Relaxed structures from a DFT study of these cases:
- an O vacancy near the interface of amorphous SiO2 on amorphous InGaZnO4
- an O vacancy with 2 N in place of 2 O beside it near the interface of amorphous SiO2 on amorphous InGaZnO4

They can include metastable forms and reference structures, such as a clean host or a free molecule. Learned potentials proposed many of the starting structures, and made any amorphous part.

A periodic cell (Ga20In20N2O147Si35Zn20, charge +4, net moment 2 μB), relaxed in r2SCAN:
244
Lattice="11 0 0 0 11 0 0 0 26.3236" pbc="T T T"
O 6.885 4.542 0.018
Si 9.426 10.09 0.1
O 7.76 10.086 0.224
O 4.736 10.271 0.197
Zn 8.86 2.09 0.376
O 6.795 1.9 0.461
Zn 0.532 5.75 0.506
O 1.664 7.405 0.544
O 10.007 0.554 0.553
Ga 6.3 0.148 0.75
O 2.003 2.418 0.698
O 4.68 3.667 0.701
O 2.005 10.303 0.772
In 5.475 5.805 1.029
O 9.625 6.001 0.963
O 6.709 7.509 1.142
O 10.125 9.026 1.11
In 0.894 0.84 1.608
In 8.72 7.586 1.796
O 9.239 3.24 1.9
Ga 1.032 8.661 1.875
Zn 2.98 3.681 1.953
O 1.161 4.754 2.171
O 6.111 10.884 2.538
O 4.304 5.519 2.717
Zn 4.609 9.532 2.722
Ga 10.775 3.671 2.782
O 2.748 8.585 2.853
Zn 7.952 2.545 3.03
O 0.019 7.489 3.061
O 0.619 10.272 3.137
O 0.527 2.058 3.271
O 3.58 0.068 3.449
O 8.213 8.638 3.517
O 6.227 2.91 3.558
O 3.508 2.974 3.693
Zn 3.683 7.101 3.742
O 6.938 5.601 3.795
Zn 0.883 5.938 3.845
Zn 7.56 10.403 3.783
Ga 5.372 4.511 3.872
O 8.572 1.063 4.108
In 5.097 1.273 4.06
Ga 2.223 10.058 4.081
O 5.173 8.332 4.293
O 10.383 4.503 4.44
Zn 6.892 7.455 4.592
In 10.62 0.756 4.692
In 9.984 8.285 4.698
O 2.44 6.212 4.973
Ga 2.62 2.264 5.125
In 8.421 4.993 5.142
O 6.369 10.985 5.33
O 1.668 0.708 5.441
O 4.863 4.764 5.64
O 8.572 7 5.657
O 2.398 9.157 5.654
O 9.977 10.054 5.703
O 4.292 1.911 6.031
O 0.225 7.167 6.044
Zn 5.218 9.396 5.966
In 7.823 1.308 6.229
O 7.381 3.476 6.261
O 1.832 3.575 6.265
Zn 10.835 3.66 6.34
Ga 3.128 5.007 6.282
O 9.907 1.902 6.401
Ga 1.954 7.598 6.483
Ga 5.513 3.521 6.915
O 6.259 8.028 7.032
O 9.447 4.902 7.147
In 2.029 10.548 7.26
O 3.191 6.508 7.421
Ga 10.079 6.686 7.397
O 4.234 10.114 7.493
Zn 9.967 9.954 7.617
Ga 4.571 0.907 7.726
O 6.146 1.858 7.767
O 3.824 3.941 7.904
Zn 5.237 6.655 7.944
O 7.905 10.633 7.973
O 9.317 8.19 8.14
Ga 7.553 8.737 8.084
Ga 8.016 4.117 8.217
O 1.682 8.654 8.233
O 6.217 4.804 8.296
O 0.288 0.061 8.402
O 2.818 1.24 8.362
Zn 10.235 1.694 8.42
Ga 2.233 3.023 8.367
O 0.374 3.311 8.591
O 0.438 6.169 8.667
O 8.416 2.385 8.86
Ga 7.141 0.923 9.204
In 2.319 6.948 9.433
O 5.285 0.411 9.648
Ga 10.686 4.766 9.581
O 4.482 7.513 9.561
Zn 4.722 4.336 9.744
O 8.814 5.151 9.676
In 4.671 9.479 9.804
O 7.232 8.338 9.9
Zn 0.976 9.609 9.928
O 2.782 3.131 10.154
Ga 7.843 6.526 10.548
O 3.454 5.598 10.708
In 3.094 1.214 10.794
O 2.851 10.157 10.751
O 10.405 10.28 10.828
O 7.786 0.477 10.889
O 5.066 2.76 11.121
O 6.33 5.714 11.102
O 1.452 7.997 11.123
O 0.471 4.985 11.224
In 8.528 9.492 11.185
O 9.818 2.513 11.44
Ga 4.816 6.615 11.547
Zn 2.291 4.265 11.577
O 9.04 7.343 11.692
Ga 10.602 0.834 11.786
O 1.266 1.539 11.932
In 7.902 2.301 11.956
N 5.824 2.474 12.148
O 4.768 8.446 12.08
In 0.168 6.892 12.339
Zn 10.673 3.823 12.636
In 2.698 9.005 12.74
O 3.613 1.064 12.886
O 7.655 9.378 13.094
O 4.418 5.7 13.287
O 9.889 0.034 13.372
Si 5.088 1.384 13.422
O 5.977 0.061 13.54
O 2.21 4.307 13.496
N 10.185 5.447 13.602
O 2.093 7.032 13.559
Ga 5.781 9.084 13.576
Zn 8.587 7.763 13.67
O 10.472 8.419 13.663
O 1.361 10.302 13.821
In 1.772 1.573 13.975
Si 2.902 5.706 13.969
Zn 7.901 0.077 14.131
O 8.226 2.045 14.089
O 10.868 2.604 14.139
Si 10.811 9.906 14.151
O 6.556 7.587 14.448
O 4.08 9.248 14.508
O 5.107 2.277 14.727
In 5.149 4.241 14.73
Si 9.506 2.527 15.024
Si 9.789 5.421 15.277
O 6.674 5.124 15.545
O 8.707 6.663 15.453
O 9.163 3.985 15.641
O 3.397 5.543 15.56
Si 7.039 6.653 15.677
O 10.329 10.008 15.703
O 2.273 1.979 15.852
O 0.111 5.685 16.142
Si 4.072 9.671 16.099
O 9.775 1.519 16.247
O 5.406 10.577 16.262
O 7.896 10.803 16.407
O 2.77 10.495 16.55
Si 9.52 10.993 16.694
O 4.458 3.763 16.988
Si 2.482 1.01 17.11
O 6.645 7.267 17.103
O 4.263 8.405 17.066
Si 3.518 5.098 17.154
Si 6.509 0.182 17.258
O 6.295 1.784 17.395
O 2.048 4.84 17.725
Si 0.554 5.496 17.688
Si 5.261 7.469 17.928
O 3.755 1.478 18.021
Si 4.968 2.533 17.974
O 4.404 6.095 18.047
O 1.195 1.004 18.072
O 9.91 10.74 18.218
O 0.615 6.981 18.309
O 10.508 4.557 18.47
O 6.495 10.518 18.725
Si 10.931 0.738 19.027
O 10.053 2.07 19.28
O 5.755 8.078 19.342
O 5.339 3.164 19.405
O 2.637 8.074 19.639
Si 10.31 3.583 19.755
Si 1.169 7.393 19.765
Si 5.88 9.607 19.923
O 4.348 9.968 20.312
O 0.418 0.084 20.401
O 3.142 4.1 20.431
O 0.183 8.456 20.472
O 0.666 3.538 20.622
Si 4.715 3.904 20.697
O 9.078 4.124 20.672
O 1.304 6.059 20.659
O 5.331 5.392 20.894
Si 3.359 8.825 20.893
Si 1.768 4.586 21.11
Si 0.655 9.774 21.303
O 6.718 9.77 21.285
O 2.206 9.58 21.734
O 4.101 7.683 21.787
O 4.953 3.035 22.037
Si 5.055 6.42 22.115
Si 8.818 3.987 22.261
O 6.503 6.985 22.522
O 7.524 3.083 22.57
O 1.935 4.625 22.715
O 10.823 9.925 22.654
Si 6.748 10.396 22.801
O 6.058 0.856 22.858
O 10.191 3.428 22.912
O 8.935 8.091 22.877
Si 6.099 2.45 23.013
O 8.596 5.433 23.028
O 8.325 10.657 23.106
O 4.389 5.535 23.335
Si 7.918 6.906 23.252
Si 9.46 9.552 23.376
Si 2.95 5.005 23.899
O 6.096 9.439 23.916
Si 10.605 3.405 24.473
O 5.769 2.851 24.566
O 0.752 2.287 24.728
O 2.384 6.285 24.735
O 3.004 3.651 24.83
O 7.682 6.936 24.873
O 9.796 9.574 24.957
O 2.927 9.021 25.094
O 2.993 0.861 25.176
O 9.136 3.118 25.173
O 10.93 4.857 25.152
Si 2.241 2.32 25.397
In 8.74 5.213 25.622
In 6.213 8.399 25.622
Si 2.837 7.501 25.704
Si 3.162 10.412 25.931
Si 5.952 3.201 26.13
O 4.394 7.195 26.159

A periodic cell (Ga20In20N2O147Si35Zn20, charge +3, net moment 1 μB), relaxed in r2SCAN:
244
Lattice="11 0 0 0 11 0 0 0 26.3236" pbc="T T T"
O 6.916 4.54 0.069
Si 9.457 10.107 0.055
O 7.793 10.098 0.202
O 4.728 10.276 0.25
Zn 8.851 2.082 0.345
O 10.031 0.574 0.496
O 6.8 1.894 0.456
Zn 0.583 5.752 0.451
O 1.7 7.407 0.58
O 2.013 2.432 0.66
O 4.697 3.669 0.727
Ga 6.32 0.138 0.752
O 2 10.315 0.751
O 9.689 5.994 0.935
O 10.193 9.049 1.045
O 6.83 7.496 1.147
In 5.602 5.803 1.207
In 0.901 0.871 1.587
O 9.187 3.263 1.847
In 8.86 7.601 1.795
Zn 2.946 3.749 1.904
Ga 1.021 8.697 1.877
O 1.122 4.769 2.148
O 6.112 10.862 2.533
Zn 4.546 9.56 2.634
Ga 10.716 3.694 2.739
O 4.168 5.519 2.68
O 2.704 8.622 2.86
Zn 7.881 2.591 2.975
O 10.955 7.529 3.075
O 0.601 10.331 3.09
O 0.496 2.1 3.232
O 3.553 0.09 3.433
O 8.235 8.688 3.432
O 6.163 2.857 3.565
O 6.775 5.493 3.576
O 3.488 3.07 3.674
Zn 3.59 7.1 3.722
Zn 7.62 10.442 3.743
Ga 5.15 4.391 3.845
Zn 0.817 5.951 3.817
O 8.57 1.128 4.056
In 5.112 1.195 4.106
Ga 2.181 10.104 4.087
O 5.124 8.315 4.178
Zn 6.822 7.412 4.253
O 10.279 4.542 4.373
In 10.603 0.76 4.653
In 9.892 8.238 4.775
O 2.353 6.234 4.982
Ga 2.607 2.31 5.098
In 8.273 4.986 5.062
O 6.43 10.963 5.313
O 1.658 0.749 5.384
O 8.329 6.983 5.451
O 4.812 4.795 5.633
O 1.945 9.137 5.599
O 9.846 10.078 5.657
Zn 5.304 9.334 5.866
O 4.286 1.972 5.996
O 0.099 7.083 6.123
In 7.835 1.319 6.206
O 7.323 3.477 6.231
O 1.761 3.595 6.221
Zn 10.771 3.716 6.239
Ga 3.07 5.024 6.293
O 9.901 1.942 6.35
Ga 1.843 7.58 6.514
Ga 5.449 3.491 6.883
O 4.082 10.188 7.046
O 9.379 4.922 7.099
O 6.187 8.075 7.117
In 1.984 10.539 7.218
O 3.14 6.531 7.425
Ga 10.101 6.607 7.583
Zn 9.947 9.918 7.579
Ga 4.576 0.802 7.681
O 6.103 1.842 7.751
O 3.74 3.939 7.86
O 7.947 10.654 7.936
Zn 5.207 6.653 7.965
O 9.239 8.15 8.099
Ga 7.501 8.795 8.112
Ga 7.981 4.122 8.199
O 0.256 0.064 8.303
O 6.156 4.759 8.31
O 1.645 8.642 8.28
O 2.843 1.189 8.387
Zn 10.224 1.694 8.359
Ga 2.216 2.959 8.382
O 0.382 3.268 8.661
O 8.402 2.385 8.813
O 0.463 6.105 8.776
Ga 7.145 0.907 9.167
O 5.354 0.191 9.463
In 2.365 6.964 9.486
O 8.835 5.162 9.634
O 4.491 7.463 9.615
Zn 4.621 4.231 9.7
Ga 10.694 4.687 9.686
O 7.167 8.492 9.95
Zn 1.038 9.591 9.987
O 2.869 3.091 10.147
In 4.979 9.334 10.194
Ga 7.926 6.584 10.534
In 3.158 1.158 10.819
O 3.475 5.524 10.763
O 10.507 10.438 10.785
O 7.778 0.481 10.873
O 3.012 10.101 10.862
O 5.175 2.54 10.999
O 6.476 5.756 11.178
O 1.502 7.992 11.182
In 8.665 9.56 11.229
O 0.468 4.959 11.325
O 9.832 2.615 11.439
O 9.229 7.495 11.411
Zn 2.236 4.169 11.576
Ga 4.873 6.488 11.586
Ga 10.69 0.966 11.803
O 1.355 1.654 11.919
In 7.934 2.297 11.946
N 5.859 2.405 12.112
O 4.865 8.335 12.164
In 0.21 6.872 12.42
Zn 10.385 4.054 12.75
In 2.731 8.975 12.814
O 3.654 1.115 12.946
O 7.737 9.273 13.112
O 9.918 0.071 13.309
O 4.529 5.586 13.313
Si 5.154 1.362 13.439
O 6.008 0.002 13.531
O 2.334 4.165 13.52
O 2.189 6.903 13.546
Zn 8.66 7.484 13.55
N 9.809 5.716 13.591
O 10.49 8.473 13.602
Ga 5.897 8.975 13.658
O 1.404 10.325 13.776
In 1.854 1.903 13.951
Si 3.003 5.585 13.981
Zn 7.953 0.027 14.085
O 8.233 2.017 14.084
O 10.839 2.678 14.091
Si 10.857 9.946 14.095
O 6.716 7.472 14.486
O 4.161 9.156 14.55
O 5.27 2.289 14.719
In 5.376 4.252 14.807
Si 9.502 2.553 15.014
Si 9.759 5.482 15.273
O 9.144 4.008 15.604
O 3.482 5.481 15.566
O 10.359 10.056 15.647
O 2.331 2.079 15.87
O 6.661 5.202 15.895
Si 7.153 6.712 15.866
O 8.789 6.676 15.876
O 0.184 5.581 16.062
Si 4.087 9.67 16.115
O 9.787 1.543 16.235
O 5.442 10.543 16.286
O 7.927 10.788 16.434
O 2.792 10.554 16.456
Si 9.553 0.006 16.664
O 4.516 3.731 17.036
Si 2.519 1.047 17.073
O 6.602 7.506 17.146
Si 3.577 5.066 17.161
O 4.165 8.459 17.167
Si 6.544 0.147 17.285
O 6.333 1.749 17.44
Si 0.595 5.46 17.617
O 2.1 4.824 17.72
O 1.228 1.027 18.027
O 3.788 1.444 18.026
Si 5.005 2.498 18.011
O 4.443 6.098 18.04
Si 5.213 7.523 17.972
O 0.646 6.95 18.246
O 9.964 10.736 18.183
O 10.559 4.536 18.441
O 6.491 10.488 18.758
Si 10.979 0.735 18.988
O 10.097 2.057 19.272
O 5.684 8.074 19.422
O 5.353 3.114 19.456
O 2.636 8.066 19.624
Si 10.347 3.576 19.729
Si 1.166 7.379 19.708
Si 5.846 9.611 19.966
O 0.491 0.07 20.348
O 3.159 4.121 20.45
O 0.169 8.448 20.399
O 4.313 9.982 20.355
O 0.686 3.544 20.627
O 9.092 4.1 20.63
O 1.293 6.066 20.634
Si 4.726 3.893 20.721
O 5.365 5.374 20.908
Si 3.341 8.802 20.896
Si 1.775 4.608 21.111
Si 0.644 9.752 21.252
O 6.676 9.781 21.331
O 2.17 9.516 21.747
O 4.083 7.657 21.787
O 4.943 3.033 22.071
Si 5.064 6.416 22.113
Si 8.822 3.972 22.217
O 7.528 3.065 22.536
O 6.5 7.008 22.525
O 10.773 9.945 22.571
O 1.944 4.68 22.719
Si 6.719 10.398 22.849
O 6.039 0.862 22.925
O 10.192 3.416 22.88
O 8.929 8.09 22.852
Si 6.106 2.461 23.034
O 8.596 5.428 22.953
O 8.3 10.658 23.127
Si 7.929 6.889 23.224
O 4.412 5.535 23.34
Si 9.446 9.554 23.344
Si 2.98 4.999 23.908
O 6.083 9.439 23.973
Si 10.616 3.4 24.438
O 5.81 2.904 24.579
O 0.768 2.282 24.686
O 3.037 3.615 24.789
O 2.449 6.245 24.817
O 7.715 6.899 24.848
O 9.822 9.575 24.915
O 9.148 3.117 25.144
O 10.948 4.851 25.11
O 2.981 8.986 25.123
O 3.005 0.84 25.153
Si 2.255 2.302 25.364
In 8.758 5.194 25.637
In 6.255 8.341 25.642
Si 2.906 7.478 25.773
Si 3.174 10.4 25.933
Si 5.963 3.219 26.154
O 4.456 7.182 26.256

A periodic cell (Ga20In20N2O147Si35Zn20, charge +2), relaxed in r2SCAN:
244
Lattice="11 0 0 0 11 0 0 0 26.3236" pbc="T T T"
O 6.908 4.525 0.034
Si 9.439 10.119 0.081
O 4.753 10.283 0.222
O 7.783 10.106 0.262
Zn 8.843 2.091 0.379
O 10.032 0.586 0.489
O 6.8 1.893 0.493
Zn 0.593 5.777 0.451
O 1.721 7.428 0.595
O 2.029 2.446 0.652
O 4.691 3.668 0.703
O 2.021 10.333 0.744
Ga 6.311 0.142 0.804
O 9.702 6.01 0.932
O 10.205 9.063 1.047
O 6.868 7.476 1.147
In 5.637 5.787 1.235
In 0.914 0.888 1.579
In 8.886 7.615 1.818
O 9.124 3.31 1.857
Zn 2.914 3.791 1.888
Ga 1.018 8.723 1.897
O 1.083 4.792 2.151
O 4.12 5.534 2.64
O 6.079 10.847 2.577
Ga 10.667 3.724 2.733
Zn 4.508 9.577 2.68
O 2.681 8.651 2.895
Zn 7.811 2.627 2.988
O 10.925 7.553 3.078
O 0.587 10.365 3.068
O 0.445 2.124 3.195
O 3.506 0.134 3.424
O 8.22 8.726 3.428
O 6.053 2.858 3.466
O 6.715 5.488 3.527
O 3.401 3.14 3.671
Zn 3.559 7.098 3.706
Ga 5.066 4.387 3.83
Zn 0.755 5.962 3.841
Zn 7.607 10.473 3.805
In 5.085 1.195 4.142
O 8.519 1.183 4.068
Ga 2.144 10.157 4.12
Zn 6.803 7.42 4.201
O 5.1 8.304 4.172
O 10.238 4.556 4.378
In 10.552 0.809 4.632
In 9.87 8.277 4.789
O 2.306 6.276 4.981
Ga 2.555 2.36 5.096
In 8.219 4.988 5.057
O 6.406 0.006 5.367
O 1.596 0.803 5.373
O 8.29 6.985 5.405
O 4.751 4.838 5.614
O 1.657 9.169 5.559
O 9.765 10.133 5.63
Zn 5.299 9.333 5.866
O 4.242 2.039 5.965
O 7.248 3.46 6.13
O 0.018 7.04 6.104
O 1.72 3.646 6.228
In 7.831 1.359 6.285
Zn 10.725 3.756 6.275
Ga 3.027 5.065 6.305
O 9.912 1.968 6.36
Ga 1.756 7.603 6.476
O 3.895 10.306 6.702
Ga 5.425 3.56 6.863
O 9.292 4.947 7.129
O 6.16 8.184 7.17
In 1.869 10.562 7.204
O 3.11 6.597 7.404
Ga 4.559 0.777 7.549
Ga 9.976 6.669 7.568
Zn 9.856 9.986 7.559
O 5.984 1.966 7.79
O 3.696 3.974 7.882
Zn 5.179 6.754 7.986
O 8.002 10.795 7.955
O 9.134 8.22 8.081
O 6.15 4.907 8.217
O 1.534 8.637 8.215
Ga 7.393 8.997 8.219
Ga 7.915 4.199 8.275
O 0.196 0.062 8.387
O 2.828 1.181 8.378
Zn 10.183 1.714 8.401
Ga 2.209 2.978 8.418
O 8.379 2.443 8.733
O 0.371 3.289 8.686
O 0.362 6.146 8.743
O 5.538 10.849 8.958
Ga 7.021 1.103 9.242
In 2.278 6.993 9.416
O 4.433 7.624 9.643
Zn 4.633 4.077 9.684
Ga 10.646 4.736 9.668
O 8.765 5.238 9.691
Zn 0.82 9.486 9.948
O 7.162 8.443 10.02
O 2.841 3.01 10.233
In 4.853 9.585 10.356
O 5.987 2.903 10.455
O 3.432 5.492 10.551
Ga 7.871 6.672 10.553
In 2.792 1.015 10.699
O 2.689 9.947 10.696
O 7.626 0.37 10.852
O 10.468 10.356 10.98
O 1.33 7.811 11.162
O 0.383 4.848 11.329
Ga 4.693 6.654 11.322
O 6.41 5.93 11.414
In 8.572 9.567 11.398
O 4.607 0.489 11.579
O 9.811 2.304 11.628
Zn 2.244 4.247 11.57
O 9.107 7.495 11.608
N 6.089 2.832 11.902
Ga 10.783 0.785 12.14
O 4.705 8.399 12.145
O 1.48 1.427 12.249
In 7.933 1.852 12.302
In 0.137 6.724 12.533
Si 5.137 1.502 12.723
Zn 10.288 3.861 12.727
In 2.571 8.887 12.714
In 6.045 4.592 13.144
O 4.345 5.817 13.104
O 7.474 9.378 13.277
O 4.005 2.297 13.496
O 2.166 4.384 13.514
O 9.835 10.845 13.506
O 6.275 0.788 13.566
N 9.719 5.495 13.614
O 2.086 7.001 13.637
Zn 8.581 7.351 13.62
Ga 5.799 8.702 13.664
O 10.331 8.247 13.818
O 1.313 10.035 13.839
Si 2.98 5.704 14.03
In 2.047 2.293 14.144
O 10.955 2.62 14.169
O 6.665 7.188 14.317
Si 10.795 9.714 14.264
O 8.416 1.926 14.368
O 4.255 9.254 14.522
Zn 7.798 10.986 14.458
O 6.557 4.736 15.079
Si 9.71 2.442 15.198
Si 9.731 5.336 15.31
O 3.435 5.614 15.577
Si 6.96 6.195 15.615
O 10.42 9.845 15.849
O 9.344 3.859 15.855
O 8.567 6.362 15.854
O 2.197 2.111 16.121
O 0.12 5.709 16.067
Si 4.215 9.726 16.094
O 5.601 10.564 16.262
O 10.1 1.4 16.366
O 2.927 10.599 16.455
O 8.049 10.825 16.531
Si 9.695 10.909 16.803
O 6.311 6.772 16.949
O 4.513 3.76 17.095
Si 3.522 5.033 17.1
O 4.312 8.469 17.082
Si 2.575 1.017 17.203
Si 6.628 0.206 17.323
O 6.387 1.797 17.427
O 2.022 4.726 17.618
Si 0.584 5.478 17.597
Si 5.147 7.358 17.897
Si 5.049 2.545 18.012
O 3.893 1.421 18.081
O 4.143 6.119 18.142
O 0.704 6.959 18.249
O 1.387 0.79 18.268
O 10.021 10.67 18.348
O 10.532 4.603 18.466
O 6.6 10.512 18.771
Si 0.038 0.694 19.125
O 10.206 2.071 19.245
O 5.846 8.023 19.216
O 5.438 3.099 19.481
O 2.69 8.122 19.573
Si 10.374 3.598 19.72
Si 1.245 7.398 19.691
Si 5.952 9.524 19.882
O 4.428 9.924 20.259
O 0.263 8.463 20.419
O 3.195 4.054 20.473
O 0.39 0.11 20.576
O 0.7 3.604 20.634
O 9.1 4.051 20.636
O 1.428 6.099 20.625
Si 4.769 3.854 20.73
Si 3.416 8.813 20.846
O 5.389 5.344 20.913
Si 1.831 4.622 21.108
Si 0.719 9.731 21.335
O 6.739 9.652 21.282
O 4.148 7.65 21.722
O 2.288 9.57 21.715
O 4.983 2.999 22.088
Si 5.096 6.399 22.102
Si 8.846 3.935 22.224
O 6.534 6.978 22.514
O 7.565 3.02 22.558
O 1.967 4.706 22.72
O 10.939 9.755 22.727
O 6.122 0.797 22.847
Si 6.823 10.337 22.772
O 10.219 3.393 22.89
O 8.974 8.03 22.855
Si 6.146 2.394 23.03
O 8.61 5.388 22.958
O 8.42 10.614 22.964
Si 7.952 6.851 23.231
O 4.428 5.551 23.34
Si 9.502 9.488 23.348
Si 2.999 5.012 23.914
O 6.241 9.409 23.95
Si 10.636 3.393 24.45
O 5.831 2.801 24.583
O 0.793 2.278 24.686
O 3.059 3.618 24.776
O 2.476 6.248 24.841
O 7.727 6.87 24.85
O 9.729 9.558 24.94
O 3.029 0.848 25.145
O 10.966 4.848 25.117
O 3.003 8.99 25.123
O 9.174 3.105 25.164
Si 2.28 2.308 25.36
In 8.767 5.178 25.658
In 6.295 8.343 25.654
Si 2.934 7.488 25.793
Si 3.194 10.409 25.929
Si 5.959 3.197 26.149
O 4.485 7.197 26.272

A periodic cell (Ga20In20N2O147Si35Zn20, charge +2), relaxed in r2SCAN:
244
Lattice="11 0 0 0 11 0 0 0 26.3236" pbc="T T T"
O 6.896 4.532 0.045
Si 9.417 10.091 0.077
O 7.759 10.093 0.248
Zn 8.824 2.059 0.311
O 4.697 10.297 0.283
O 10.011 0.564 0.457
O 6.79 1.889 0.451
Zn 0.615 5.764 0.45
O 1.727 7.418 0.595
O 2.013 2.431 0.66
O 4.689 3.653 0.718
O 1.963 10.324 0.731
Ga 6.291 0.143 0.774
O 9.725 5.978 0.975
O 6.903 7.45 1.119
O 10.187 9.056 1.06
In 5.638 5.791 1.258
In 0.869 0.886 1.575
O 9.147 3.273 1.787
In 8.899 7.589 1.845
Zn 2.94 3.761 1.906
Ga 1.016 8.722 1.886
O 1.118 4.777 2.148
Zn 4.508 9.62 2.636
O 6.087 10.909 2.558
Ga 10.671 3.729 2.688
O 4.134 5.532 2.666
O 2.683 8.676 2.863
Zn 7.868 2.602 2.955
O 10.93 7.554 3.077
O 0.574 10.366 3.082
O 0.429 2.125 3.191
O 3.525 0.14 3.439
O 8.211 8.727 3.432
O 6.716 5.55 3.528
O 6.174 2.913 3.594
O 3.517 3.063 3.656
Zn 3.575 7.139 3.691
Zn 0.779 5.957 3.841
Zn 7.59 10.48 3.774
Ga 5.102 4.415 3.872
O 8.541 1.169 4.07
In 5.08 1.261 4.119
Ga 2.148 10.169 4.099
O 5.098 8.367 4.164
O 10.177 4.581 4.293
Zn 6.787 7.464 4.258
In 10.573 0.804 4.655
In 9.86 8.279 4.781
O 2.332 6.334 4.945
In 8.2 5.003 5.023
Ga 2.571 2.372 5.102
O 6.395 0.017 5.327
O 1.619 0.807 5.386
O 8.288 6.997 5.435
O 1.828 9.214 5.592
O 4.778 4.858 5.654
O 9.807 10.119 5.655
O 1.649 3.76 5.915
Zn 5.252 9.398 5.858
O 4.239 2.016 6.004
O 0.046 7.062 6.066
In 7.802 1.375 6.239
O 7.268 3.53 6.242
Zn 10.739 3.747 6.157
Ga 2.982 5.069 6.267
O 9.891 1.976 6.362
Ga 1.769 7.64 6.475
Ga 5.33 3.539 6.96
O 4.003 10.245 7.015
O 9.37 4.922 7.059
O 6.113 8.105 7.097
In 1.918 10.594 7.252
O 3.043 6.596 7.397
Ga 10.027 6.633 7.531
Zn 9.883 9.956 7.58
Ga 4.521 0.845 7.699
O 6.053 1.901 7.775
O 3.596 4.009 7.773
Zn 5.002 6.755 7.902
O 7.903 10.677 7.908
O 9.163 8.17 8.045
Ga 7.988 4.102 8.116
Ga 7.431 8.83 8.099
O 1.479 8.663 8.203
O 0.186 0.066 8.382
O 2.794 1.252 8.414
Zn 10.269 1.76 8.395
O 6.167 4.714 8.373
Ga 2.318 3.058 8.659
O 8.406 2.372 8.752
O 0.444 3.315 8.753
O 0.339 6.162 8.765
Ga 7.135 0.913 9.173
O 5.342 0.192 9.386
In 2.187 7.065 9.469
O 8.734 5.218 9.599
O 4.385 7.52 9.583
Ga 10.621 4.75 9.686
O 7.113 8.497 9.924
Zn 0.862 9.66 9.989
Zn 5.746 4.22 10.195
In 4.904 9.393 10.16
O 2.99 3.044 10.369
Ga 7.823 6.7 10.437
O 2.826 10.045 10.548
O 3.124 5.708 10.77
O 7.647 0.39 10.876
In 3.015 1.062 10.86
O 10.467 10.518 11.003
O 6.307 5.9 11.101
O 1.297 8.046 11.197
O 0.324 4.907 11.356
Ga 4.599 6.589 11.395
O 9.044 7.504 11.516
In 8.625 9.605 11.452
Zn 2.174 4.248 11.591
O 5.057 1.949 11.707
O 9.66 2.42 11.654
N 5.938 3.131 11.799
O 4.739 8.371 12.095
Ga 10.729 0.966 12.169
O 1.458 1.614 12.232
In 7.732 1.964 12.257
In 0.209 6.824 12.528
Zn 10.184 3.956 12.727
In 2.674 9.114 12.732
O 3.781 0.085 12.755
Si 4.837 1.184 13.198
O 4.386 5.784 13.208
O 7.453 9.375 13.262
Zn 8.585 7.27 13.52
O 9.775 10.938 13.513
O 6.306 0.772 13.577
O 2.193 4.407 13.569
O 2.121 7.09 13.614
Ga 5.822 8.602 13.641
N 9.791 5.596 13.65
O 10.255 8.348 13.693
In 5.493 4.083 13.774
O 1.254 10.117 13.822
O 4.21 2.384 14.111
O 10.877 2.627 14.121
Si 2.954 5.782 14.05
In 1.972 2.34 14.182
O 6.732 7.092 14.229
Si 10.745 9.777 14.223
O 8.315 2.036 14.332
Zn 7.856 10.988 14.424
O 4.306 9.027 14.615
Si 9.635 2.479 15.163
Si 9.754 5.39 15.338
O 6.491 4.752 15.362
O 3.412 5.664 15.605
Si 6.975 6.253 15.635
O 9.362 3.902 15.847
O 10.366 9.852 15.814
O 8.573 6.371 15.915
O 0.148 5.745 16.096
Si 4.198 9.667 16.116
O 2.048 2.097 16.153
O 10.014 1.409 16.315
O 5.566 10.538 16.255
O 2.922 10.614 16.32
O 8.004 10.825 16.513
O 6.312 7.066 16.846
Si 9.648 10.915 16.776
O 4.433 3.728 17.055
Si 3.533 5.067 17.119
Si 2.531 0.969 17.159
Si 6.587 0.196 17.308
O 4.207 8.547 17.264
O 6.332 1.79 17.394
Si 0.584 5.515 17.631
O 2.045 4.813 17.687
Si 5.168 7.424 17.917
O 3.844 1.391 18.037
Si 4.989 2.528 17.982
O 4.279 6.095 18.13
O 1.384 0.641 18.242
O 0.644 6.99 18.299
O 9.974 10.662 18.32
O 10.546 4.599 18.468
O 6.56 10.53 18.772
Si 0.029 0.645 19.096
O 10.254 2.055 19.176
O 5.877 8.027 19.261
O 5.372 3.105 19.444
O 2.657 8.074 19.63
Si 10.395 3.565 19.696
Si 1.192 7.395 19.747
Si 5.94 9.54 19.901
O 4.407 9.903 20.276
O 3.186 4.121 20.486
O 0.226 8.471 20.473
O 0.359 0.104 20.569
O 0.71 3.566 20.63
O 9.1 3.979 20.596
Si 4.756 3.871 20.715
O 1.333 6.085 20.675
O 5.415 5.344 20.92
Si 3.396 8.798 20.875
Si 1.8 4.618 21.129
O 6.728 9.69 21.3
Si 0.702 9.748 21.361
O 2.272 9.578 21.733
O 4.132 7.638 21.754
O 4.976 2.993 22.058
Si 5.093 6.39 22.113
Si 8.845 3.924 22.186
O 7.557 3.026 22.548
O 6.514 6.99 22.553
O 1.944 4.681 22.742
O 8.62 5.404 22.847
O 8.959 8.047 22.818
O 10.925 9.8 22.756
Si 6.806 10.355 22.797
O 6.107 0.813 22.878
O 10.217 3.4 22.872
Si 6.134 2.414 23.021
O 8.402 10.626 23.006
Si 7.969 6.84 23.196
O 4.418 5.521 23.333
Si 9.486 9.489 23.353
Si 2.991 4.995 23.921
O 6.211 9.429 23.974
Si 10.625 3.405 24.432
O 5.813 2.847 24.566
O 0.773 2.285 24.689
O 3.05 3.607 24.791
O 2.484 6.239 24.846
O 7.779 6.84 24.823
O 9.703 9.494 24.948
O 3.001 0.837 25.146
O 9.154 3.12 25.13
O 10.954 4.854 25.116
O 2.999 8.985 25.131
Si 2.259 2.3 25.367
In 6.336 8.3 25.629
In 8.772 5.169 25.703
Si 2.943 7.481 25.796
Si 3.16 10.404 25.94
Si 5.947 3.207 26.139
O 4.499 7.194 26.271
